Relaxed structures: Fm-3m Co2MnSi(110) on Pmc21 AlInN2(100) [wurtzite (11-20)]

3 cells of Co2MnSi(110) on 2 of AlInN2(100), with [001] along [001]; the film is strained by −2.5% and −3.7% in the plane and +3.4% along its normal. The learned potential PET-MAD placed the film on the substrate, for up to three pairs of terminations. DFT then relaxed up to 6 Å on each side of the interface, with the rest of the substrate held and the rest of the film rigid, and the same atoms of each slab alone.

The interface (24 Al, 36 Co, 24 In, 18 Mn, 48 N and 18 Si atoms), relaxed in r2SCAN+rVV10:
168
Lattice="5.3682 0 0 0 11.5243 0 0 0 43.2" pbc="T T F"
N 4.811 1.071 6.523
N 2.125 4.695 6.526
N 4.811 6.833 6.523
N 2.125 10.457 6.526
In 2.756 0.914 6.565
In 0.07 4.851 6.563
In 2.756 6.677 6.565
In 0.07 10.613 6.563
Al 5.357 1.952 8.085
N 1.869 2.113 8.069
N 4.555 3.653 8.068
Al 2.674 3.813 8.085
Al 5.357 7.714 8.085
N 1.869 7.875 8.069
N 4.555 9.415 8.068
Al 2.674 9.576 8.085
In 2.675 1.01 9.748
In 5.359 4.753 9.749
In 2.675 6.772 9.748
In 5.359 10.515 9.749
N 4.859 1.095 9.752
N 2.175 4.669 9.753
N 4.859 6.857 9.752
N 2.175 10.431 9.753
Al 0.011 1.957 11.384
N 1.888 2.109 11.384
N 4.572 3.653 11.384
Al 2.695 3.805 11.384
Al 0.011 7.719 11.384
N 1.888 7.871 11.384
N 4.572 9.415 11.384
Al 2.695 9.568 11.384
In 2.688 1.014 13.028
N 4.87 1.093 13.028
In 0.004 4.748 13.028
N 2.185 4.669 13.028
In 2.688 6.776 13.028
N 4.87 6.855 13.028
N 2.185 10.431 13.028
In 0.004 10.511 13.028
Al 0.011 1.957 14.672
N 1.888 2.109 14.672
N 4.572 3.653 14.672
Al 2.695 3.805 14.672
Al 0.011 7.719 14.672
N 1.888 7.871 14.672
N 4.572 9.415 14.672
Al 2.695 9.568 14.672
In 2.688 1.014 16.316
N 4.87 1.093 16.316
In 0.004 4.748 16.316
N 2.185 4.669 16.316
In 2.688 6.776 16.316
N 4.87 6.855 16.316
N 2.185 10.431 16.316
In 0.004 10.511 16.316
Al 0.011 1.957 17.96
N 1.888 2.109 17.96
N 4.572 3.653 17.96
Al 2.695 3.805 17.96
Al 0.011 7.719 17.96
N 1.888 7.871 17.96
N 4.572 9.415 17.96
Al 2.695 9.568 17.96
In 2.688 1.014 19.604
N 4.87 1.093 19.604
In 0.004 4.748 19.604
N 2.185 4.669 19.604
In 2.688 6.776 19.604
N 4.87 6.855 19.604
N 2.185 10.431 19.604
In 0.004 10.511 19.604
Al 0.012 1.967 21.234
Al 2.685 3.787 21.223
Al 0.025 7.725 21.225
Al 2.708 9.564 21.212
N 1.892 2.089 21.26
N 4.57 3.671 21.274
N 1.909 7.859 21.272
N 4.593 9.431 21.289
N 4.841 1.096 22.841
N 2.115 4.672 22.811
N 4.86 6.831 22.835
N 2.158 10.467 22.795
In 2.689 6.724 22.928
In 2.68 1.031 22.969
In 5.318 4.724 22.996
In 5.364 10.553 22.979
Al 2.682 9.485 24.267
Al 2.567 3.873 24.44
Al 0.035 7.769 24.357
Al 5.329 1.915 24.474
N 1.881 7.87 24.521
N 1.839 2.119 24.578
N 4.44 3.607 24.614
N 4.498 9.41 24.588
Mn 3.426 6.682 26.312
Co 2.112 0.98 26.382
Co 4.899 4.742 26.38
Mn 3.609 10.577 26.381
Mn 3.583 2.829 26.476
Co 2.075 8.636 26.517
Co 4.847 8.608 26.552
Co 4.963 0.953 26.669
Co 2.105 4.761 26.663
Si 0.796 6.662 26.711
Si 0.85 10.562 26.685
Si 0.875 2.883 26.8
Si 3.514 0.929 28.512
Si 3.513 4.784 28.524
Co 4.793 6.705 28.536
Si 3.495 8.62 28.511
Co 2.223 10.534 28.532
Mn 0.89 0.932 28.583
Co 4.83 2.843 28.613
Co 2.225 2.865 28.6
Mn 0.773 4.782 28.578
Co 2.18 6.695 28.554
Mn 0.817 8.621 28.555
Co 4.841 10.548 28.567
Co 2.184 0.935 30.582
Co 4.875 0.934 30.563
Si 0.833 2.856 30.581
Mn 3.516 2.859 30.606
Co 2.152 4.781 30.557
Co 4.847 4.781 30.581
Si 0.819 6.702 30.554
Mn 3.503 6.702 30.574
Co 2.162 8.621 30.555
Co 4.858 8.618 30.56
Si 0.837 10.539 30.559
Mn 3.519 10.537 30.576
Mn 0.83 0.934 32.576
Si 3.514 0.934 32.576
Co 2.172 2.854 32.576
Co 4.856 2.854 32.576
Mn 0.83 4.775 32.576
Si 3.514 4.775 32.576
Co 2.172 6.696 32.576
Co 4.856 6.696 32.576
Mn 0.83 8.617 32.576
Si 3.514 8.617 32.576
Co 2.172 10.537 32.576
Co 4.856 10.537 32.576
Co 2.172 0.934 34.613
Co 4.856 0.934 34.613
Si 0.83 2.854 34.613
Mn 3.514 2.854 34.613
Co 2.172 4.775 34.613
Co 4.856 4.775 34.613
Si 0.83 6.696 34.613
Mn 3.514 6.696 34.613
Co 2.172 8.617 34.613
Co 4.856 8.617 34.613
Si 0.83 10.537 34.613
Mn 3.514 10.537 34.613
Mn 0.83 0.934 36.651
Si 3.514 0.934 36.651
Co 2.172 2.854 36.651
Co 4.856 2.854 36.651
Mn 0.83 4.775 36.651
Si 3.514 4.775 36.651
Co 2.172 6.696 36.651
Co 4.856 6.696 36.651
Mn 0.83 8.617 36.651
Si 3.514 8.617 36.651
Co 2.172 10.537 36.651
Co 4.856 10.537 36.651

The strained slab of Fm-3m Co2MnSi(110) alone (36 Co, 18 Mn and 18 Si atoms), relaxed in r2SCAN+rVV10:
72
Lattice="5.3682 0 0 0 11.5243 0 0 0 24" pbc="T T F"
Mn 4.068 2.747 6.87
Mn 4.068 6.589 6.869
Mn 4.068 10.43 6.869
Co 0.107 0.827 7.059
Co 2.66 0.827 7.059
Si 1.384 2.747 7.051
Co 0.107 4.668 7.059
Co 2.66 4.668 7.059
Si 1.384 6.589 7.051
Co 0.107 8.509 7.059
Co 2.66 8.509 7.059
Si 1.384 10.43 7.051
Mn 1.383 0.827 9.04
Si 4.068 0.827 8.978
Co 0.019 2.748 9.009
Co 2.748 2.748 9.009
Mn 1.383 4.668 9.04
Si 4.068 4.668 8.978
Co 0.019 6.589 9.009
Co 2.748 6.589 9.009
Mn 1.383 8.51 9.04
Si 4.068 8.51 8.978
Co 0.019 10.43 9.009
Co 2.748 10.43 9.009
Co 0.047 0.827 11.023
Co 2.72 0.827 11.023
Si 1.384 2.748 11.006
Mn 4.068 2.748 11.019
Co 0.047 4.668 11.023
Co 2.72 4.668 11.023
Si 1.384 6.589 11.006
Mn 4.068 6.589 11.019
Co 0.047 8.51 11.023
Co 2.72 8.51 11.023
Si 1.384 10.43 11.006
Mn 4.068 10.43 11.019
Mn 1.384 0.827 13.019
Si 4.068 0.827 13.019
Co 0.042 2.748 13.019
Co 2.726 2.748 13.019
Mn 1.384 4.668 13.019
Si 4.068 4.668 13.019
Co 0.042 6.589 13.019
Co 2.726 6.589 13.019
Mn 1.384 8.51 13.019
Si 4.068 8.51 13.019
Co 0.042 10.43 13.019
Co 2.726 10.43 13.019
Co 0.042 0.827 15.056
Co 2.726 0.827 15.056
Si 1.384 2.748 15.056
Mn 4.068 2.748 15.056
Co 0.042 4.668 15.056
Co 2.726 4.668 15.056
Si 1.384 6.589 15.056
Mn 4.068 6.589 15.056
Co 0.042 8.51 15.056
Co 2.726 8.51 15.056
Si 1.384 10.43 15.056
Mn 4.068 10.43 15.056
Mn 1.384 0.827 17.094
Si 4.068 0.827 17.094
Co 0.042 2.748 17.094
Co 2.726 2.748 17.094
Mn 1.384 4.668 17.094
Si 4.068 4.668 17.094
Co 0.042 6.589 17.094
Co 2.726 6.589 17.094
Mn 1.384 8.51 17.094
Si 4.068 8.51 17.094
Co 0.042 10.43 17.094
Co 2.726 10.43 17.094

The interface (24 Al, 36 Co, 24 In, 18 Mn, 48 N and 18 Si atoms), relaxed in r2SCAN+rVV10:
168
Lattice="5.3682 0 0 0 11.5243 0 0 0 44.8" pbc="T T F"
N 1.823 2.096 7.098
N 4.508 3.668 7.097
N 1.823 7.858 7.098
N 4.508 9.431 7.097
Al 0.074 2.176 7.412
Al 2.759 3.588 7.412
Al 0.074 7.938 7.412
Al 2.759 9.351 7.412
In 2.658 0.975 8.682
In 5.342 4.79 8.683
In 2.658 6.738 8.682
In 5.342 10.552 8.683
N 4.833 1.093 8.805
N 2.15 4.671 8.805
N 4.833 6.856 8.805
N 2.15 10.434 8.805
Al 0.015 1.969 10.441
N 1.902 2.084 10.393
N 4.587 3.679 10.392
Al 2.7 3.794 10.441
Al 0.015 7.731 10.441
N 1.902 7.846 10.393
N 4.587 9.441 10.392
Al 2.7 9.556 10.441
In 2.688 1.014 12.054
N 4.87 1.093 12.054
In 0.004 4.748 12.054
N 2.185 4.669 12.054
In 2.688 6.776 12.054
N 4.87 6.855 12.054
N 2.185 10.431 12.054
In 0.004 10.511 12.054
Al 0.011 1.957 13.698
N 1.888 2.109 13.698
N 4.572 3.653 13.698
Al 2.695 3.805 13.698
Al 0.011 7.719 13.698
N 1.888 7.871 13.698
N 4.572 9.415 13.698
Al 2.695 9.568 13.698
In 2.688 1.014 15.342
N 4.87 1.093 15.342
In 0.004 4.748 15.342
N 2.185 4.669 15.342
In 2.688 6.776 15.342
N 4.87 6.855 15.342
N 2.185 10.431 15.342
In 0.004 10.511 15.342
Al 0.011 1.957 16.986
N 1.888 2.109 16.986
N 4.572 3.653 16.986
Al 2.695 3.805 16.986
Al 0.011 7.719 16.986
N 1.888 7.871 16.986
N 4.572 9.415 16.986
Al 2.695 9.568 16.986
In 2.688 1.014 18.63
N 4.87 1.093 18.63
In 0.004 4.748 18.63
N 2.185 4.669 18.63
In 2.688 6.776 18.63
N 4.87 6.855 18.63
N 2.185 10.431 18.63
In 0.004 10.511 18.63
Al 0.011 1.957 20.274
N 1.888 2.109 20.274
N 4.572 3.653 20.274
Al 2.695 3.805 20.274
Al 0.011 7.719 20.274
N 1.888 7.871 20.274
N 4.572 9.415 20.274
Al 2.695 9.568 20.274
In 2.684 1.009 21.929
N 4.86 1.122 21.944
N 2.162 4.668 21.889
In 5.349 4.726 21.949
In 2.674 6.771 21.928
N 4.851 6.833 21.883
N 2.186 10.44 21.888
In 0.016 10.552 21.898
Al 2.642 3.786 23.499
Al 5.349 7.756 23.478
N 4.595 9.452 23.515
Al 2.727 9.592 23.527
Al 5.356 1.933 23.646
N 1.865 2.09 23.578
N 4.519 3.637 23.616
N 1.861 7.901 23.56
N 2.013 4.71 25.002
N 4.725 6.947 25.046
N 2.268 10.464 25.116
N 4.91 1.03 25.296
In 2.662 1.096 25.269
In 5.138 4.818 25.274
In 2.515 6.838 25.252
In 0.075 10.343 25.255
Si 2.166 4.224 26.72
Mn 4.646 7.75 26.853
Co 2.954 9.91 26.949
Co 0.587 2.267 27.203
Mn 4.494 0.424 27.277
Co 2.964 2.252 27.624
Co 0.618 5.875 27.643
Mn 4.456 4.071 27.715
Co 3.131 6.041 27.702
Si 1.779 7.965 27.738
Co 0.334 9.816 27.711
Si 1.744 0.226 27.798
Co 3.195 0.289 29.542
Si 4.479 2.206 29.545
Co 3.237 7.963 29.516
Mn 1.862 9.865 29.505
Co 0.403 0.269 29.584
Mn 1.755 2.201 29.596
Co 0.469 4.119 29.638
Co 3.136 4.107 29.646
Mn 1.82 6.038 29.639
Si 4.509 6.028 29.592
Co 0.436 7.947 29.578
Si 4.498 9.879 29.657
Si 1.807 0.273 31.577
Mn 4.485 0.27 31.612
Co 0.459 2.185 31.607
Co 3.135 2.185 31.592
Si 1.805 4.112 31.618
Mn 4.487 4.11 31.608
Co 0.472 6.037 31.617
Co 3.149 6.042 31.617
Si 1.816 7.956 31.563
Mn 4.497 7.958 31.602
Co 0.497 9.877 31.581
Co 3.139 9.875 31.584
Co 0.465 0.27 33.605
Co 3.15 0.27 33.605
Mn 1.808 2.191 33.605
Si 4.492 2.191 33.605
Co 0.465 4.112 33.605
Co 3.15 4.112 33.605
Mn 1.808 6.033 33.605
Si 4.492 6.033 33.605
Co 0.465 7.953 33.605
Co 3.15 7.953 33.605
Mn 1.808 9.874 33.605
Si 4.492 9.874 33.605
Si 1.808 0.27 35.642
Mn 4.492 0.27 35.642
Co 0.465 2.191 35.642
Co 3.15 2.191 35.642
Si 1.808 4.112 35.642
Mn 4.492 4.112 35.642
Co 0.465 6.033 35.642
Co 3.15 6.033 35.642
Si 1.808 7.953 35.642
Mn 4.492 7.953 35.642
Co 0.465 9.874 35.642
Co 3.15 9.874 35.642
Co 0.465 0.27 37.68
Co 3.15 0.27 37.68
Mn 1.808 2.191 37.68
Si 4.492 2.191 37.68
Co 0.465 4.112 37.68
Co 3.15 4.112 37.68
Mn 1.808 6.033 37.68
Si 4.492 6.033 37.68
Co 0.465 7.953 37.68
Co 3.15 7.953 37.68
Mn 1.808 9.874 37.68
Si 4.492 9.874 37.68
